Relaxed point defects in LaNiP (P63/mmc)

Each is one defect in a periodic cell, named by the atoms that it adds and removes. Nearby atoms may have rearranged, and its site needn't be the most stable one. Unless it was free, the lattice is the bulk crystal's, which may come from another functional.

One Ni vacancy (La28Ni27P28), relaxed in r2SCAN:
83
Lattice="-8.0287 -6.9531 0 10.0359 -3.4765 0 0 0 16.4774" pbc="T T T"
La 2.002 -10.418 0.038
La 0.013 -6.955 0.038
La 4.006 -6.963 0.038
La -2.007 -3.477 0.003
Ni -2.032 -8.088 2.04
Ni 8.031 -4.654 2.041
Ni -3.999 -4.624 2.041
Ni -0.017 -4.628 2.041
Ni 4.048 -4.626 2.04
Ni 1.999 -1.193 2.04
P -0.112 -9.327 2.071
P -5.918 -5.863 2.071
P -2.003 -5.787 2.061
P 6.026 -5.801 2.061
P 2.015 -5.67 2.071
P -0.008 -2.318 2.061
P 4.014 -2.318 2.068
La 2.003 -10.394 4.075
La -3.986 -6.965 4.131
La 0.033 -6.967 4.075
La 3.986 -6.975 4.075
La -2.007 -3.477 4.119
La 5.997 -3.495 4.131
La 2.003 -3.446 4.131
P 0.002 -9.271 6.16
Ni -1.997 -8.114 6.196
Ni 2.007 -8.112 6.158
P -6.023 -5.793 6.16
P -1.99 -5.798 6.159
P 2.006 -5.796 6.16
P 6.01 -5.807 6.159
Ni -4.016 -4.642 6.188
Ni 0.006 -4.633 6.188
Ni 4.007 -4.644 6.196
Ni 8.024 -4.631 6.188
P -0.005 -2.301 6.159
P 4.014 -2.318 6.188
Ni 2.003 -1.149 6.196
La 2.007 -10.428 8.234
La 0.002 -6.954 8.234
La 4.013 -6.954 8.234
La -4.01 -6.949 8.236
La -2.007 -3.477 8.229
La 2.001 -3.475 8.236
La 6.023 -3.482 8.236
Ni 0.001 -9.271 10.275
P -2.005 -8.112 10.309
P 2.007 -8.112 10.316
Ni -6.022 -5.793 10.275
Ni -2.007 -5.795 10.274
Ni 2.006 -5.795 10.275
Ni 6.021 -5.794 10.274
P -4.014 -4.634 10.31
P -0.002 -4.636 10.31
P 4.013 -4.637 10.309
P 8.03 -4.637 10.31
Ni 0 -2.317 10.274
Ni 4.014 -2.318 10.276
P 2.006 -1.157 10.309
La 2.006 -10.428 12.366
La -4.014 -6.953 12.362
La 0.002 -6.953 12.366
La 4.013 -6.955 12.366
La -2.007 -3.477 12.361
La 2.007 -3.477 12.362
La 6.022 -3.477 12.362
P -1.997 -8.109 14.415
Ni -2.004 -5.794 14.445
Ni 6.02 -5.797 14.445
P -4.019 -4.633 14.417
P 0 -4.641 14.417
P 4.011 -4.645 14.415
P 8.033 -4.633 14.417
Ni -0.001 -2.315 14.445
Ni 4.014 -2.318 14.437
P 2 -1.151 14.415
Ni 0.008 -9.268 14.461
P 2.007 -8.112 14.467
Ni -6.028 -5.789 14.461
Ni 2.006 -5.802 14.461
La -4 -6.96 16.466
La 2.006 -3.461 16.466
La 6.009 -3.485 16.466
